Relaxed structures: amorphous Zn49Mg26Al18Ga7 oxide

A learned potential made each cell by melting and quenching, and DFT then relaxed it at 0 K.

A cell of the glass, with its volume free (Al9Ga3Mg12O53Zn23), relaxed in r2SCAN+rVV10:
100
Lattice="10.5821 0 0 0 10.5821 0 0 0 10.5821" pbc="T T T"
O 6.837 9.053 0.142
Zn 10.289 3.44 0.322
O 10.12 7.652 0.33
O 0.902 4.957 0.411
Al 5.461 5.255 0.408
O 4.999 1.159 0.54
Mg 7.18 0.497 0.557
Zn 3.793 7.56 0.863
O 0.308 1.795 1.08
O 8.537 3.212 1.306
Zn 0.991 8.656 1.279
O 2.949 3.323 1.466
Ga 4.666 2.728 1.558
O 5.48 6.744 1.628
Al 6.337 8.323 1.704
Zn 3.993 0.071 1.886
O 5.695 4.235 1.938
O 2.45 7.704 2.12
Zn 9.237 1.623 2.213
Zn 1.194 5.099 2.231
Mg 1.625 2.252 2.364
Mg 9.54 7.315 2.362
O 7.496 0.585 2.507
O 5.07 9.243 2.527
Zn 7.652 4.23 2.679
O 7.751 8.222 2.693
O 10.394 9.182 2.709
O 2.41 0.561 2.955
O 4.921 1.724 3.202
Mg 4.898 5.529 3.195
O 8.603 5.732 3.369
O 0.529 6.505 3.486
O 0.919 3.664 3.568
Mg 8.697 9.772 3.561
Al 2.183 7.066 3.729
Al 6.562 1.396 3.781
O 3.039 5.464 3.81
Zn 0.795 10.34 3.877
O 9.753 0.962 3.974
O 7.352 2.911 4.212
Zn 7.448 7.097 4.321
Mg 4.626 9.061 4.388
Zn 3.416 1.345 4.47
Zn 10.094 5.173 4.59
O 6.01 5.671 4.738
Al 2.125 4.21 4.755
O 2.899 8.125 4.899
Zn 9.092 2.181 5.241
O 6.588 0.492 5.299
O 8.644 8.523 5.283
O 2.896 2.841 5.506
O 5.876 8.097 5.459
Zn 7.089 4.273 5.626
O 1.14 10.2 5.739
O 3.926 10.44 5.66
O 9.068 4.099 5.847
O 1.196 5.076 5.972
Al 2.585 9.352 6.123
Zn 7.106 9.406 6.194
Ga 5.405 6.548 6.393
Zn 5.27 0.846 6.719
Zn 9.34 8.24 7.004
O 3.737 5.953 7.09
O 9.512 1.678 7.194
Mg 0.426 0.408 7.315
O 6.339 5.057 7.268
Zn 2.808 2.348 7.413
Al 2.038 5.438 7.448
Zn 9.612 3.618 7.567
O 4.849 2.457 7.682
O 2.686 8.869 7.818
Mg 4.649 4.355 8.134
O 7.334 9.753 8.074
O 5.685 7.511 8.176
O 10.21 9.463 8.222
O 2.054 0.894 8.397
O 2.526 4.019 8.388
Zn 8.383 0.783 8.518
O 8.926 7.101 8.499
Zn 7.259 6.239 8.563
O 1.291 6.529 8.563
O 4.788 0.178 8.669
Zn 3.734 7.237 8.697
Mg 1.021 8.37 8.936
Ga 5.829 9.151 9.105
Al 3.079 10.123 9.104
O 9.483 4.187 9.29
Al 5.262 1.886 9.387
O 7.035 1.858 9.539
Mg 10.274 6.036 9.702
Mg 8.812 8.778 9.766
O 4.105 8.824 10.025
O 4.882 3.575 10.065
Zn 7.705 3.596 10.104
O 3.936 5.918 10.245
O 8.984 0.137 10.336
Mg 2.691 4.332 10.339
O 7.018 5.378 10.252
O 1.715 9.699 10.314
Zn 0.273 0.361 10.422

A cell of the glass, with its volume free (Al8Ga4Mg12O53Zn23), relaxed in r2SCAN+rVV10:
100
Lattice="10.5618 0 0 0 10.5618 0 0 0 10.5618" pbc="T T T"
O 9.194 3.768 0.018
O 1.169 0.562 0.378
O 3.627 2.778 0.417
Zn 5.766 4.932 0.395
Zn 8.628 2.069 0.675
O 2.714 8.736 0.723
Ga 4.521 1.177 0.978
Zn 1.597 2.358 1.016
Zn 9.045 5.469 1.011
Zn 6.916 7.906 0.983
O 7.206 6.065 1.076
O 8.078 9.444 1.174
Al 3.87 7.535 1.299
Zn 1.305 5.753 1.573
Mg 9.865 8.596 1.594
Al 1.952 10.089 1.569
O 10.305 6.712 1.909
O 5.284 8.308 1.88
O 6.002 1.335 1.985
O 5.444 4.228 2.136
O 3.216 0.573 2.187
O 1.572 3.866 2.164
Mg 3.548 4.302 2.233
O 8.935 1.543 2.405
O 3.032 6.379 2.384
Zn 7.521 0.237 2.566
O 0.788 9.443 2.695
O 8.885 4.909 3.006
Mg 6.935 5.137 3.016
Zn 5.573 2.594 3.406
Mg 8.947 3.043 3.608
Al 9.72 6.338 3.633
O 8.976 7.984 3.679
Mg 5.555 8.304 3.77
Mg 3.422 0.163 4.106
O 3.611 3.805 4.137
Zn 2.494 7.172 4.141
O 6.836 9.865 4.146
Mg 1.503 3.962 4.216
O 7.123 3.356 4.259
O 6.148 6.462 4.293
O 3.766 8.809 4.439
Al 0.629 9.754 4.412
O 0.818 6.002 4.451
Al 8.308 9.125 4.836
O 1.685 0.508 4.866
O 10.365 3.175 4.925
Zn 4.696 5.331 4.889
O 4.71 1.319 4.984
O 9.678 10.127 5.219
O 9.167 6.158 5.513
O 1.166 8.378 5.508
Mg 5.986 0.039 5.848
O 3.336 6.393 5.845
Zn 7.334 6.573 5.844
Zn 0.743 1.804 5.949
Ga 3.899 2.713 5.898
Zn 6.961 3.072 6.108
Al 0.16 6.935 6.08
O 2.149 3.241 6.223
O 5.214 3.994 6.311
Zn 9.773 4.399 6.293
O 7.435 8.652 6.304
Zn 3.284 8.296 6.387
Mg 2.366 5.062 6.844
Zn 0.221 9.723 7.045
O 6.815 1.322 7.05
O 4.826 9.36 7.168
O 0.592 5.629 7.317
O 8.436 3.589 7.384
O 10.355 1.018 7.517
O 6.304 6.49 7.497
O 10.154 7.956 7.528
Ga 6.26 8.294 7.712
Zn 8.59 1.569 7.789
O 4.108 2.037 7.922
Mg 5.326 4.963 7.936
O 2.04 10.252 8.227
Zn 3.918 0.094 8.354
O 3.444 4.799 8.488
O 2.247 7.426 8.48
Zn 6.063 2.008 8.816
Al 0.387 6.845 8.842
Zn 8.061 4.567 9.039
Mg 0.913 1.041 9.068
Ga 3.221 3.06 9.169
Zn 8.832 8.045 9.162
O 6.205 3.962 9.336
O 9.33 6.052 9.32
O 7.044 8.604 9.34
O 1.403 2.86 9.399
Al 2.945 6.166 9.466
O 7.871 1.357 9.641
Zn 0.158 4.266 9.574
Mg 1.781 8.964 9.617
O 5.117 0.423 9.939
O 1.364 5.73 10.128
O 10.554 8.314 10.069
Zn 7.022 10.322 10.287
O 4.276 6.404 10.537

A cell of the glass, with its volume free (Al9Ga3Mg13O55Zn24), relaxed in r2SCAN+rVV10:
104
Lattice="10.5536 0 0 0 10.5536 0 0 0 10.5536" pbc="T T T"
O 4.173 9.824 0.064
O 9.616 2.105 0.224
O 6.463 7.719 0.504
O 8.65 5.003 0.626
Mg 9.94 6.393 0.846
Mg 0.079 9.998 0.942
O 1.736 2.5 1.008
Zn 5.157 0.656 1.074
Zn 7.894 1.498 1.104
Zn 2.989 8.584 1.099
O 5.761 5.039 1.17
O 4.575 2.602 1.43
Mg 7.895 8.766 1.369
Al 0.126 2.252 1.65
Zn 2.747 5.72 1.673
O 0.837 6.007 2.101
O 9.377 7.712 2.064
Al 2.964 2.755 2.22
Mg 5.661 6.821 2.164
O 1.36 9.019 2.188
O 3.749 7.267 2.349
O 10.446 0.691 2.434
O 7.29 2.912 2.372
O 7.964 10.503 2.354
Zn 8.507 4.402 2.477
Al 5.651 3.817 2.598
O 5.03 0.036 2.883
O 10.382 3.474 2.871
O 3.364 4.315 2.949
Al 0.334 7.811 3.032
O 6.781 8.126 3.133
O 2.429 1.656 3.467
O 6.244 5.298 3.544
Al 0.371 5.129 3.652
Mg 1.478 10.489 3.683
Al 9.225 10.478 3.698
Ga 6.318 9.725 3.833
O 9.201 5.6 3.884
Mg 8.362 7.41 3.978
Zn 4.205 1.26 4.074
Zn 7.357 2.118 4.191
O 5.444 2.784 4.186
Zn 3.151 7.574 4.197
O 9.8 8.822 4.207
O 1.176 6.819 4.365
O 7.663 0.196 4.829
Mg 0.082 2.526 4.784
O 2.616 9.313 4.835
O 10.452 0.605 4.911
Mg 2.991 4.627 4.851
O 1.09 4.214 5.038
Al 5.907 5.904 5.119
O 8.721 2.994 5.313
O 4.186 6.199 5.359
O 5.363 9.416 5.527
Mg 8.441 4.954 5.582
O 7.267 6.92 5.645
O 3.802 1.11 6.028
Al 3.731 9.887 6.029
Mg 5.277 2.915 6.11
Zn 0.725 7.027 6.244
O 6.377 4.62 6.336
Zn 10.06 9.992 6.347
O 3.533 3.756 6.536
Zn 6.624 10.446 6.628
O 9.88 5.635 6.692
Zn 8.329 2.143 7.012
O 0.907 2.179 7.145
Ga 2.739 2.181 7.109
Zn 0.49 4.167 7.09
O 6.352 1.715 7.173
Zn 6.522 7.612 7.3
O 10.343 8.403 7.311
Mg 4.039 5.447 7.419
O 2.207 6.373 7.53
O 3.2 9.563 7.67
O 9.1 0.559 7.79
Al 6.884 4.585 8.05
Zn 9.207 6.711 8.121
O 6.671 9.303 8.216
O 8.272 3.594 8.3
O 4.81 7.132 8.269
Ga 3.101 7.848 8.289
O 7.375 6.195 8.569
O 5.368 4.028 8.735
Zn 0.031 1.3 8.818
O 3.377 1.888 8.88
Zn 5.533 1.981 8.928
O 0.657 4.146 9.057
Zn 0.174 8.74 9.231
Zn 7.962 10.355 9.246
Mg 2.888 0.007 9.356
Mg 1.508 5.968 9.398
O 10.347 6.84 9.625
Zn 5.494 8.635 9.7
Zn 2.148 3.199 9.83
Zn 9.415 3.843 9.821
O 1.01 10.506 9.782
O 2.253 7.868 9.921
O 6.583 1.016 10.252
O 2.903 4.979 10.402
O 9.104 9.412 10.422
Zn 4.636 4.184 10.499
Zn 7.091 5.979 10.536

A cell of the glass, with its volume free (Al8Ga4Mg12O53Zn23), relaxed in r2SCAN+rVV10:
100
Lattice="10.5337 0 0 0 10.5337 0 0 0 10.5337" pbc="T T T"
Zn 4.575 0.548 0.001
O 7.155 8.948 0.117
Ga 1.913 1.721 0.234
Al 1.465 4.498 0.304
Al 9.111 4.974 0.401
O 8.654 3.259 0.54
O 3.715 2.223 0.585
O 5.89 4.065 0.567
Al 7.027 2.635 0.828
O 2.71 8.093 0.981
Zn 9.686 10.064 1.135
O 4.969 7.044 1.186
Zn 0.734 7.659 1.191
O 0.655 0.794 1.294
Al 3.343 6.245 1.322
O 1.35 3.292 1.636
O 1.556 5.955 1.612
Zn 10.066 2.473 1.744
O 5.07 10.257 1.706
O 8.327 0.619 1.889
O 9.414 5.503 2.017
Mg 6.937 9.769 1.955
Mg 3.963 8.832 2.407
O 6.467 2.411 2.535
Zn 5.404 4.057 2.586
Zn 6.268 6.882 2.564
O 10.469 8.831 2.638
O 3.774 5.099 2.749
O 7.61 8.216 2.994
Mg 1.138 10.39 2.98
Zn 4.906 1.029 3.157
Zn 2.488 3.552 3.229
Zn 0.503 5.557 3.185
O 9.171 2.904 3.398
Ga 7.892 1.513 3.543
Zn 8.565 4.8 3.622
O 6.581 5.272 3.591
O 2.904 9.984 3.593
Al 9.255 8.044 3.662
O 4.859 7.81 3.907
O 6.532 0.201 4.122
O 3.811 2.351 4.072
Mg 3.95 6.122 4.432
O 9.711 6.493 4.365
O 0.706 0.971 4.522
O 1.093 4.197 4.493
Mg 6.497 8.64 4.725
O 2.255 6.922 4.866
Mg 10.362 2.698 4.958
Zn 2.623 0.976 5.056
Zn 2.858 8.661 5.101
O 9.04 8.901 5.212
O 8.562 1.291 5.375
Al 6.574 5.314 5.384
O 8.009 4.346 5.623
Zn 10.065 10.422 5.596
O 4.881 4.933 5.849
Zn 1.155 5.695 5.836
O 7.002 6.937 5.858
Zn 4.282 2.964 5.998
Ga 6.988 0.571 6.091
Zn 8.986 7.2 6.222
O 3.04 10.015 6.413
O 6.168 9.464 6.491
O 5.531 1.631 6.719
O 2.61 2.169 6.741
O 10.215 3.127 6.973
Al 8.949 4.382 7.114
O 10.009 5.825 7.111
Mg 4.675 10.384 7.321
O 0.096 0.094 7.515
O 2.221 5.209 7.478
Mg 6.617 7.884 7.499
Zn 1.984 0.529 7.712
Zn 9.405 1.58 7.683
Mg 1.528 3.415 7.722
Mg 4.142 5.444 7.732
O 7.734 0.812 7.93
O 8.491 8.156 8.173
Zn 6.458 2.548 8.261
O 7.748 4.053 8.331
Zn 0.892 6.23 8.521
O 1.455 8.033 8.504
Mg 10.312 8.975 8.453
O 5.489 6.705 8.585
O 4.9 3.858 8.656
O 4.978 9.687 9.145
Mg 6.48 5.139 9.383
Zn 6.986 10.394 9.384
O 2.476 0.306 9.606
O 1.453 3.086 9.617
Zn 2.523 8.922 9.772
O 0.076 5.304 10.045
Ga 8.404 7.754 9.995
O 6.36 1.576 10.131
Zn 5.332 7.99 10.096
Al 4.327 3.658 10.301
O 7.877 6.081 10.359
O 3.199 5.028 10.519
O 10.016 8.596 10.456

A cell of the glass, with its volume free (Al9Ga3Mg13O55Zn24), relaxed in r2SCAN+rVV10:
104
Lattice="10.624 0 0 0 10.624 0 0 0 10.624" pbc="T T T"
O 4.888 1.9 0.372
Zn 9.772 2.513 0.375
Al 4.225 5.326 0.362
Ga 9.234 8.155 0.39
Zn 6.795 2.057 0.649
O 10.563 6.832 0.642
Mg 2.046 7.178 0.575
O 7.494 7.738 0.963
Mg 6.01 9.112 1.1
O 9.96 9.652 1.235
O 6.925 0.205 1.281
Al 1.61 4.084 1.305
O 3.114 10.341 1.323
O 2 2.332 1.436
Ga 3.617 1.435 1.615
O 2.809 5.332 1.567
O 8.295 5.213 1.927
O 5.385 5.798 2.003
Zn 8.66 0.07 2.165
O 9.48 1.942 2.223
Zn 10.166 5.95 2.382
Ga 7.09 6.619 2.446
O 2.339 7.983 2.429
O 6.474 2.872 2.488
Zn 0.627 8.977 2.47
Zn 0.666 1.465 2.672
O 0.579 4.34 2.74
Zn 8.313 3.437 2.773
Zn 4.017 7.023 2.814
O 5.176 8.699 2.835
Zn 6.229 1 3.072
Zn 5.162 4.173 3.11
Mg 3.332 9.685 3.128
O 4.302 0.918 3.339
O 1.264 10.533 3.458
O 10.549 7.417 3.58
O 7.708 0.082 3.944
O 3.588 3.386 3.912
Mg 2.072 4.555 4.007
O 7.533 7.414 4.032
Zn 6.482 9.12 4.291
Mg 1.797 7.607 4.443
O 3.105 6.136 4.47
Al 3.988 1.935 4.791
O 8.146 3.248 4.766
O 5.797 5 4.898
O 2.921 9.156 4.998
Zn 8.659 1.307 5.097
Zn 9.638 4.333 5.203
Zn 9.554 7.658 5.19
Mg 1.414 10.492 5.422
O 5.65 2.182 5.539
O 0.863 4.316 5.523
Al 6.625 3.665 5.638
Al 4.426 5.925 5.595
O 5.16 7.518 5.627
O 10.404 1.041 5.72
O 2.749 1.289 5.81
Mg 7.07 7.074 5.975
O 5.555 10.132 5.982
O 0.792 7.656 6.14
Al 4.242 8.949 6.119
O 8.834 5.852 6.202
O 8.448 8.589 6.455
Mg 0.661 2.625 6.591
Zn 0.772 5.846 6.659
Al 6.182 0.941 6.773
Mg 9.526 10.174 6.984
O 7.936 0.925 7.088
O 4.081 5.293 7.191
O 6.979 4.115 7.295
O 9.678 3.485 7.431
Al 8.571 4.803 7.622
O 0.855 10.117 7.56
Zn 2.533 0.87 7.662
O 3.579 8.768 7.715
Zn 1.669 8.268 7.883
O 1.964 2.824 7.962
O 6.429 7.111 8.012
O 5.422 1.648 8.196
Zn 5.724 5.314 8.23
Zn 2.608 4.631 8.294
Zn 8.197 7.755 8.293
Zn 8.857 2.042 8.492
O 1.32 6.132 8.463
Mg 4.778 7.813 8.897
O 8.694 5.711 9.124
O 9.29 8.876 9.307
Zn 4.755 3.059 9.357
O 2.873 0.674 9.506
Zn 5.08 0.472 9.571
O 10.414 1.331 9.605
Mg 0.248 10.065 9.57
Zn 10.578 5.581 9.694
Mg 1.64 2.341 9.798
O 1.69 8.76 10.011
O 3.236 3.998 10.085
O 5.74 4.732 10.103
O 4.865 9.348 10.138
O 8.048 2.961 10.171
O 3.835 6.87 10.299
Al 3.078 9.747 10.331
O 0.479 3.925 10.586
Mg 7.641 4.879 10.601

A cell of the glass, with its volume free (Al9Ga3Mg12O53Zn23), relaxed in r2SCAN+rVV10:
100
Lattice="10.5761 0 0 0 10.5761 0 0 0 10.5761" pbc="T T T"
O 5.533 3.125 0.017
Mg 3.44 3.622 0.091
O 0.967 4.464 0.304
O 2.398 9.516 0.277
O 9.308 6.465 0.378
Mg 1.815 6.153 0.517
O 8.288 3.379 0.676
O 7.951 9.121 0.73
Zn 4.944 1.365 0.855
Ga 4.902 6.681 0.888
O 6.526 5.822 0.984
Zn 9.813 4.709 1.143
Ga 6.607 3.967 1.236
O 3.57 5.437 1.343
O 0.348 0.996 1.441
O 3.435 2.265 1.615
Mg 9.389 2.12 1.754
Mg 8.795 7.729 1.894
Zn 2.556 8.608 2.031
O 4.573 7.985 2.13
Al 7.252 9.942 2.124
Mg 2.05 1.118 2.333
O 1.613 6.873 2.389
O 5.765 0.342 2.5
O 8.31 0.75 2.699
O 9.829 3.675 2.884
O 6.162 3.497 3.022
Al 2.916 5.817 3.037
O 10.022 8.873 2.952
O 7.03 8.458 3.076
O 2.896 10.129 3.055
Zn 4.128 3.043 3.239
Zn 10.245 0.105 3.255
O 9.054 6.351 3.414
Mg 6.815 1.681 3.6
O 2.739 4.242 3.736
Al 4.466 10.497 3.679
Zn 0.259 7.407 3.817
Al 5.34 7.795 3.769
O 0.99 1.417 4.049
Zn 1.066 3.325 4.135
Al 9.396 4.8 4.161
O 3.663 6.862 4.259
O 4.185 1.481 4.419
Zn 7.932 7.507 4.53
Mg 6.403 4.558 4.72
O 6.189 6.482 4.66
O 5.093 9.273 4.791
O 0.349 4.918 4.966
Zn 2.235 0.729 5.328
O 8.213 4.37 5.401
O 6.703 1.559 5.499
O 0.605 7.451 5.702
Mg 2.518 7.728 5.717
Zn 4.411 5.873 5.893
O 2.798 9.624 5.985
Mg 4.87 2.163 6.13
O 8.093 8.505 6.134
O 5.151 4.128 6.202
Zn 7.639 10.458 6.159
O 9.252 0.99 6.273
Zn 8.107 2.556 6.441
Al 0.725 5.585 6.563
Al 4.426 9.358 6.623
O 2.863 2.01 6.709
O 2.499 5.932 6.717
Zn 9.824 8.15 6.894
O 4.506 7.6 6.967
Mg 8.206 5.184 7.294
Zn 6.533 7.855 7.301
O 6.085 9.826 7.283
Zn 2.792 3.889 7.383
O 0.844 4.003 7.438
O 9.867 6.156 7.527
Zn 10.41 1.026 7.687
O 4.982 1.796 8.12
O 7.542 3.541 8.055
Al 3.048 1.144 8.255
O 7.054 6.378 8.315
O 3.884 10.076 8.327
O 1.399 0.214 8.403
Mg 5.563 3.706 8.475
Zn 3.432 6.522 8.489
Al 5.869 0.377 8.682
O 9.905 8.78 8.773
O 3.841 4.64 8.907
O 7.575 0.698 9.012
Zn 0.752 3.539 9.242
Zn 1.297 9.043 9.198
Zn 10.285 6.803 9.3
O 10.092 2.019 9.366
O 1.662 7.129 9.413
Mg 8.225 2.457 9.477
O 2.529 2.211 9.588
Zn 8.563 9.809 9.671
O 4.556 7.518 9.871
Ga 4.028 9.273 10.041
Zn 7.581 6.49 10.067
Zn 1.052 1.047 10.273
O 5.407 10.448 10.358
